Relaxed structures: Fm-3m Al(110) on I-42d MgGeP2(100)

11 cells of Al(110) on 2 of MgGeP2(100), with [3-3-4] along [010]; the film is strained by +1.1% and −2.2% in the plane and +0.9% along its normal. The learned potential PET-MAD placed the film on the substrate, for up to three pairs of terminations. DFT then relaxed up to 6 Å on each side of the interface, with the rest of the substrate held and the rest of the film rigid, and the same atoms of each slab alone.

The interface (Al99Ge28Mg28P56), relaxed in r2SCAN+rVV10:
211
Lattice="-11.4915 0 0 -5.7458 -10.5878 0 0 0 46.08" pbc="T T F"
P -10.723 -2.099 6.579
P -4.978 -2.099 6.579
P -12.237 -3.601 6.783
P -6.492 -3.601 6.783
Mg -8.725 -2.791 7.996
Mg -2.979 -2.791 7.996
Ge -14.831 -7.404 8.269
Ge -9.086 -7.404 8.269
Mg -11.207 -0.435 8.341
Mg -5.461 -0.435 8.341
Ge -11.731 -4.994 8.462
Ge -5.985 -4.994 8.462
P -12.904 -6.749 9.388
P -7.158 -6.749 9.388
P -15.543 -9.264 9.534
P -9.797 -9.264 9.534
P -10.124 -4.034 9.784
P -4.378 -4.034 9.784
P -7.271 -1.401 9.783
P -1.525 -1.401 9.783
Mg -11.453 -8.009 11.067
Mg -5.707 -8.009 11.067
Mg -14.268 -5.404 11.14
Mg -8.523 -5.404 11.14
Ge -11.478 -2.651 11.093
Ge -5.732 -2.651 11.093
Ge -8.606 -0.002 11.089
Ge -2.861 -0.002 11.089
P -10.055 -1.323 12.362
P -4.309 -1.323 12.362
P -13.101 -9.264 12.535
P -7.356 -9.264 12.535
P -12.755 -3.97 12.535
P -7.009 -3.97 12.535
P -10.055 -6.617 12.708
P -4.309 -6.617 12.708
Ge -14.364 -7.941 13.971
Ge -8.619 -7.941 13.971
Ge -11.492 -5.294 13.971
Ge -5.746 -5.294 13.971
Mg -8.619 -2.647 13.971
Mg -2.873 -2.647 13.971
Mg -5.746 0 13.971
Mg 0 0 13.971
P -12.928 -6.617 15.234
P -7.182 -6.617 15.234
P -15.627 -9.264 15.408
P -9.882 -9.264 15.408
P -10.228 -3.97 15.408
P -4.483 -3.97 15.408
P -7.182 -1.323 15.581
P -1.436 -1.323 15.581
Mg -11.492 -7.941 16.844
Mg -5.746 -7.941 16.844
Mg -8.619 -5.294 16.844
Mg -2.873 -5.294 16.844
Ge -11.492 -2.647 16.844
Ge -5.746 -2.647 16.844
Ge -8.619 0 16.844
Ge -2.873 0 16.844
P -10.055 -1.323 18.107
P -4.309 -1.323 18.107
P -13.101 -9.264 18.281
P -7.356 -9.264 18.281
P -12.755 -3.97 18.281
P -7.009 -3.97 18.281
P -10.055 -6.617 18.454
P -4.309 -6.617 18.454
Ge -14.364 -7.941 19.717
Ge -8.619 -7.941 19.717
Ge -11.492 -5.294 19.717
Ge -5.746 -5.294 19.717
Mg -8.619 -2.647 19.717
Mg -2.873 -2.647 19.717
Mg -5.746 0 19.717
Mg 0 0 19.717
P -12.928 -6.617 20.98
P -7.182 -6.617 20.98
P -15.627 -9.264 21.154
P -9.882 -9.264 21.154
P -10.228 -3.97 21.154
P -4.483 -3.97 21.154
P -7.145 -1.365 21.317
P -1.454 -1.337 21.331
Ge -8.587 -0.027 22.535
Ge -8.609 -10.582 22.599
Mg -5.808 -7.981 22.589
Mg -11.488 -7.912 22.558
Mg -14.372 -5.319 22.6
Mg -8.585 -5.27 22.612
Ge -11.509 -2.669 22.591
Ge -5.726 -2.655 22.635
P -10.082 -1.284 23.811
P -13.195 -9.165 23.928
P -4.307 -1.268 23.92
P -12.734 -4.033 24.044
P -7.454 -9.251 24.111
P -4.269 -6.747 24.145
P -6.931 -3.996 24.101
P -10.061 -6.619 24.162
Mg -8.678 -2.687 25.349
Mg -11.519 -10.345 25.36
Mg -16.936 -10.181 25.377
Ge -5.681 -5.47 25.433
Mg -2.598 -2.443 25.388
Ge -8.896 -8.073 25.544
Ge -11.61 -5.54 25.511
Ge -14.671 -8.287 25.551
P -4.05 -4.172 26.574
P -7.809 -0.696 26.618
P -10.272 -4.05 26.771
Al -7.176 -6.8 27.003
P -1.06 -1.072 26.999
Al -12.812 -7.312 27.162
Al -10.226 -8.79 27.715
Al -14.851 -9.964 28.029
Al -5.38 -8.255 28.226
Al -14.384 -5.354 28.248
Al -8.919 -5.286 28.197
Al -11.598 -2.813 28.253
Al -2.788 -0.225 28.279
Al -5.039 -3.336 28.472
Al -7.006 -1.618 28.515
Al -11.547 -0.139 29.298
Al -12.388 -9.43 29.412
Al -7.867 -8.555 29.517
Al -14.524 -7.721 29.532
Al -10.152 -6.977 29.738
Al -5.308 -5.907 29.68
Al -12.107 -5.045 29.673
Al -2.647 -2.916 29.725
Al -9.426 -1.961 29.705
Al -4.794 -0.94 29.746
Al -7.297 -3.955 29.784
Al -14.874 -10.152 30.986
Al -5.501 -8.323 31.032
Al -9.71 -4.461 30.976
Al -11.781 -2.484 31.024
Al -2.322 -0.468 31.013
Al -7.647 -6.361 31.093
Al -2.948 -5.371 31.105
Al -10.227 -9.226 31.181
Al -12.363 -7.315 31.194
Al -4.982 -3.425 31.204
Al -7.105 -1.468 31.187
Al -12.591 -9.706 32.544
Al -7.828 -8.752 32.542
Al -5.274 -5.887 32.534
Al -2.622 -2.926 32.548
Al -9.473 -2.006 32.525
Al -11.507 -0.077 32.514
Al -14.694 -7.786 32.558
Al -9.97 -6.793 32.582
Al -12.043 -4.846 32.556
Al -7.396 -3.928 32.571
Al -4.707 -1.028 32.572
Al -14.925 -10.176 34.024
Al -10.224 -9.214 34.024
Al -5.523 -8.251 34.024
Al -12.313 -7.289 34.024
Al -7.612 -6.326 34.024
Al -2.911 -5.364 34.024
Al -9.701 -4.401 34.024
Al -5 -3.439 34.024
Al -11.791 -2.476 34.024
Al -7.09 -1.513 34.024
Al -2.389 -0.551 34.024
Al -12.574 -9.695 35.467
Al -7.873 -8.732 35.467
Al -14.663 -7.77 35.467
Al -9.962 -6.807 35.467
Al -5.261 -5.845 35.467
Al -12.051 -4.882 35.467
Al -7.35 -3.919 35.467
Al -2.649 -2.957 35.467
Al -9.44 -1.994 35.467
Al -4.739 -1.032 35.467
Al -0.037 -0.069 35.467
Al -14.924 -10.174 36.854
Al -10.223 -9.211 36.854
Al -5.522 -8.249 36.854
Al -12.312 -7.286 36.854
Al -7.611 -6.324 36.854
Al -2.91 -5.361 36.854
Al -9.7 -4.399 36.854
Al -4.999 -3.436 36.854
Al -11.79 -2.474 36.854
Al -7.088 -1.511 36.854
Al -2.387 -0.548 36.854
Al -12.577 -9.688 38.324
Al -7.876 -8.726 38.324
Al -14.666 -7.763 38.324
Al -9.965 -6.801 38.324
Al -5.264 -5.838 38.324
Al -12.055 -4.876 38.324
Al -7.354 -3.913 38.324
Al -2.653 -2.951 38.324
Al -9.443 -1.988 38.324
Al -4.742 -1.026 38.324
Al -0.041 -0.063 38.324
Al -14.928 -10.171 39.665
Al -10.227 -9.208 39.665
Al -5.526 -8.246 39.665
Al -12.316 -7.283 39.665
Al -7.615 -6.321 39.665
Al -2.914 -5.358 39.665
Al -9.705 -4.396 39.665
Al -5.004 -3.433 39.665
Al -11.794 -2.471 39.665
Al -7.093 -1.508 39.665
Al -2.392 -0.546 39.665

The strained slab of Fm-3m Al(110) alone (Al99), relaxed in r2SCAN+rVV10:
99
Lattice="-11.4915 0 0 -5.7458 -10.5878 0 0 0 25.6" pbc="T T F"
Al -14.916 -10.205 7.057
Al -10.215 -9.243 7.057
Al -5.514 -8.28 7.057
Al -12.304 -7.318 7.057
Al -7.603 -6.355 7.057
Al -14.394 -5.393 7.057
Al -9.693 -4.43 7.057
Al -4.992 -3.468 7.057
Al -11.782 -2.505 7.057
Al -7.081 -1.543 7.057
Al -2.38 -0.58 7.057
Al -12.566 -9.724 8.412
Al -7.865 -8.761 8.412
Al -14.655 -7.799 8.412
Al -9.954 -6.837 8.412
Al -5.253 -5.874 8.412
Al -12.043 -4.911 8.412
Al -7.342 -3.949 8.412
Al -2.641 -2.986 8.412
Al -9.432 -2.024 8.412
Al -4.731 -1.061 8.412
Al -11.521 -0.099 8.412
Al -14.917 -10.205 9.875
Al -10.216 -9.242 9.875
Al -5.515 -8.28 9.875
Al -12.305 -7.317 9.875
Al -7.604 -6.354 9.875
Al -14.395 -5.392 9.875
Al -9.694 -4.429 9.875
Al -4.992 -3.467 9.875
Al -11.783 -2.504 9.875
Al -7.082 -1.542 9.875
Al -2.381 -0.579 9.875
Al -12.567 -9.722 11.322
Al -7.866 -8.76 11.322
Al -14.657 -7.797 11.322
Al -9.956 -6.835 11.322
Al -5.255 -5.872 11.322
Al -12.045 -4.91 11.322
Al -7.344 -3.947 11.322
Al -2.643 -2.985 11.322
Al -9.433 -2.022 11.322
Al -4.732 -1.06 11.322
Al -11.523 -0.097 11.322
Al -14.919 -10.202 12.794
Al -10.218 -9.24 12.794
Al -5.517 -8.277 12.794
Al -12.307 -7.315 12.794
Al -7.606 -6.352 12.794
Al -14.397 -5.39 12.794
Al -9.696 -4.427 12.794
Al -4.995 -3.465 12.794
Al -11.785 -2.502 12.794
Al -7.084 -1.54 12.794
Al -2.383 -0.577 12.794
Al -12.568 -9.721 14.237
Al -7.867 -8.758 14.237
Al -14.657 -7.796 14.237
Al -9.956 -6.833 14.237
Al -5.255 -5.871 14.237
Al -12.046 -4.908 14.237
Al -7.345 -3.946 14.237
Al -2.644 -2.983 14.237
Al -9.434 -2.021 14.237
Al -4.733 -1.058 14.237
Al -11.523 -0.095 14.237
Al -14.918 -10.2 15.624
Al -10.217 -9.237 15.624
Al -5.516 -8.275 15.624
Al -12.306 -7.312 15.624
Al -7.605 -6.35 15.624
Al -14.396 -5.387 15.624
Al -9.695 -4.425 15.624
Al -4.994 -3.462 15.624
Al -11.784 -2.5 15.624
Al -7.083 -1.537 15.624
Al -2.382 -0.575 15.624
Al -12.571 -9.714 17.094
Al -7.87 -8.752 17.094
Al -14.661 -7.789 17.094
Al -9.96 -6.827 17.094
Al -5.259 -5.864 17.094
Al -12.049 -4.902 17.094
Al -7.348 -3.939 17.094
Al -2.647 -2.977 17.094
Al -9.437 -2.014 17.094
Al -4.736 -1.052 17.094
Al -11.527 -0.089 17.094
Al -14.922 -10.197 18.435
Al -10.221 -9.235 18.435
Al -5.52 -8.272 18.435
Al -12.311 -7.309 18.435
Al -7.61 -6.347 18.435
Al -14.4 -5.384 18.435
Al -9.699 -4.422 18.435
Al -4.998 -3.459 18.435
Al -11.789 -2.497 18.435
Al -7.087 -1.534 18.435
Al -2.386 -0.572 18.435

The interface (Al99Ge28Mg28P56), relaxed in r2SCAN+rVV10:
211
Lattice="-11.4915 0 0 -5.7458 -10.5878 0 0 0 46.08" pbc="T T F"
P -13.337 -4.896 6.731
P -7.592 -4.896 6.731
P -9.253 -6.333 6.912
P -3.507 -6.333 6.912
Ge -13.905 -8.052 8.168
Ge -8.159 -8.052 8.168
Ge -11.457 -5.531 8.224
Ge -5.711 -5.531 8.224
Mg -8.316 -3.123 8.36
Mg -2.57 -3.123 8.36
Mg -11.972 -9.848 8.58
Mg -6.227 -9.848 8.58
P -15.509 -9.211 9.524
P -9.763 -9.211 9.524
P -10.331 -3.916 9.531
P -4.585 -3.916 9.531
P -12.738 -6.743 9.722
P -6.992 -6.743 9.722
P -7.185 -1.305 9.741
P -1.44 -1.305 9.741
Mg -8.643 -5.298 11.031
Mg -2.897 -5.298 11.031
Ge -8.653 -0.002 11.043
Ge -2.907 -0.002 11.043
Ge -11.488 -2.632 11.066
Ge -5.742 -2.632 11.066
Mg -11.322 -8.072 11.195
Mg -5.577 -8.072 11.195
P -10.055 -1.323 12.333
P -4.309 -1.323 12.333
P -13.101 -9.264 12.506
P -7.356 -9.264 12.506
P -12.755 -3.97 12.506
P -7.009 -3.97 12.506
P -10.055 -6.617 12.679
P -4.309 -6.617 12.679
Ge -14.364 -7.941 13.943
Ge -8.619 -7.941 13.943
Ge -11.492 -5.294 13.943
Ge -5.746 -5.294 13.943
Mg -8.619 -2.647 13.943
Mg -2.873 -2.647 13.943
Mg -5.746 0 13.943
Mg 0 0 13.943
P -12.928 -6.617 15.206
P -7.182 -6.617 15.206
P -15.627 -9.264 15.379
P -9.882 -9.264 15.379
P -10.228 -3.97 15.379
P -4.483 -3.97 15.379
P -7.182 -1.323 15.552
P -1.436 -1.323 15.552
Mg -11.492 -7.941 16.815
Mg -5.746 -7.941 16.815
Mg -8.619 -5.294 16.815
Mg -2.873 -5.294 16.815
Ge -11.492 -2.647 16.815
Ge -5.746 -2.647 16.815
Ge -8.619 0 16.815
Ge -2.873 0 16.815
P -10.055 -1.323 18.079
P -4.309 -1.323 18.079
P -13.101 -9.264 18.252
P -7.356 -9.264 18.252
P -12.755 -3.97 18.252
P -7.009 -3.97 18.252
P -10.055 -6.617 18.425
P -4.309 -6.617 18.425
Ge -14.364 -7.941 19.688
Ge -8.619 -7.941 19.688
Ge -11.492 -5.294 19.688
Ge -5.746 -5.294 19.688
Mg -8.619 -2.647 19.688
Mg -2.873 -2.647 19.688
Mg -5.746 0 19.688
Mg 0 0 19.688
P -12.928 -6.617 20.951
P -7.182 -6.617 20.951
P -15.627 -9.264 21.125
P -9.882 -9.264 21.125
P -10.228 -3.97 21.125
P -4.483 -3.97 21.125
P -7.189 -1.333 21.303
P -1.455 -1.291 21.285
Mg -5.887 -8.11 22.549
Mg -8.6 -5.267 22.546
Mg -2.876 -5.294 22.5
Ge -11.471 -2.577 22.535
Ge -14.354 -10.574 22.565
Mg -11.515 -7.979 22.571
Ge -5.749 -2.644 22.578
Ge -2.909 -0.026 22.585
P -4.252 -6.816 23.916
P -12.847 -3.845 23.878
P -4.368 -1.288 23.889
P -10.074 -1.226 23.883
P -7.021 -3.949 24.029
P -7.447 -9.396 24.134
P -13.065 -9.347 24.054
P -10.015 -6.633 24.102
Ge -5.599 -5.425 25.135
Ge -11.514 -5.229 25.158
Ge -14.554 -8.175 25.453
Ge -8.886 -8.136 25.542
Mg -8.453 -2.401 25.479
Mg -2.723 -2.401 25.473
Mg -5.828 -0.068 25.669
Mg -0.05 -0.033 25.741
P -6.887 -6.983 26.334
P -13.078 -6.501 26.358
P -10.562 -3.527 26.433
P -4.243 -4.147 26.517
Al -14.978 -9.824 27.643
Al -10.037 -9.139 27.731
Al -2.387 -0.567 27.902
Al -5.57 -8.06 28.034
Al -14.377 -5.359 28.018
Al -7.307 -1.316 27.968
Al -11.932 -2.465 28.063
Al -12.097 -7.451 28.197
Al -5.365 -3.142 28.221
Al -7.682 -6.104 28.314
Al -9.721 -4.476 28.34
Al -5.758 -10.559 29.138
Al -4.797 -0.833 29.319
Al -12.703 -9.675 29.395
Al -7.896 -8.73 29.403
Al -14.741 -7.704 29.405
Al -2.751 -2.892 29.41
Al -9.532 -1.851 29.438
Al -9.947 -6.852 29.522
Al -5.329 -5.744 29.576
Al -12.12 -4.866 29.573
Al -7.482 -3.757 29.572
Al -15.039 -10.084 30.85
Al -2.398 -0.519 30.822
Al -10.312 -9.201 30.877
Al -5.6 -8.213 30.901
Al -12.39 -7.266 30.933
Al -2.988 -5.297 30.911
Al -5.06 -3.334 30.937
Al -11.861 -2.415 30.9
Al -7.157 -1.399 30.919
Al -7.671 -6.269 31.019
Al -9.79 -4.342 31.014
Al -12.655 -9.643 32.349
Al -7.948 -8.702 32.323
Al -2.718 -2.894 32.346
Al -9.511 -1.914 32.33
Al -4.787 -0.964 32.321
Al -0.111 -0.017 32.338
Al -14.738 -7.705 32.351
Al -10.056 -6.768 32.384
Al -5.322 -5.781 32.377
Al -12.136 -4.836 32.369
Al -7.409 -3.843 32.393
Al -14.996 -10.119 33.813
Al -10.295 -9.156 33.813
Al -5.594 -8.193 33.813
Al -12.384 -7.231 33.813
Al -7.683 -6.269 33.813
Al -2.982 -5.306 33.813
Al -9.773 -4.343 33.813
Al -5.071 -3.381 33.813
Al -11.862 -2.418 33.813
Al -7.161 -1.456 33.813
Al -2.46 -0.493 33.813
Al -12.645 -9.637 35.256
Al -7.944 -8.674 35.256
Al -14.734 -7.712 35.256
Al -10.033 -6.749 35.256
Al -5.332 -5.787 35.256
Al -12.123 -4.824 35.256
Al -7.421 -3.862 35.256
Al -2.72 -2.899 35.256
Al -9.511 -1.937 35.256
Al -4.81 -0.974 35.256
Al -0.109 -0.012 35.256
Al -14.995 -10.116 36.643
Al -10.294 -9.153 36.643
Al -5.593 -8.191 36.643
Al -12.383 -7.228 36.643
Al -7.682 -6.266 36.643
Al -2.981 -5.303 36.643
Al -9.771 -4.341 36.643
Al -5.07 -3.378 36.643
Al -11.861 -2.416 36.643
Al -7.16 -1.453 36.643
Al -2.459 -0.491 36.643
Al -12.648 -9.631 38.113
Al -7.947 -8.668 38.113
Al -14.738 -7.706 38.113
Al -10.037 -6.743 38.113
Al -5.336 -5.78 38.113
Al -12.126 -4.818 38.113
Al -7.425 -3.856 38.113
Al -2.724 -2.893 38.113
Al -9.514 -1.93 38.113
Al -4.813 -0.968 38.113
Al -0.112 -0.005 38.113
Al -14.999 -10.113 39.454
Al -10.298 -9.151 39.454
Al -5.597 -8.188 39.454
Al -12.388 -7.226 39.454
Al -7.687 -6.263 39.454
Al -2.986 -5.301 39.454
Al -9.776 -4.338 39.454
Al -5.075 -3.376 39.454
Al -11.865 -2.413 39.454
Al -7.164 -1.45 39.454
Al -2.463 -0.488 39.454
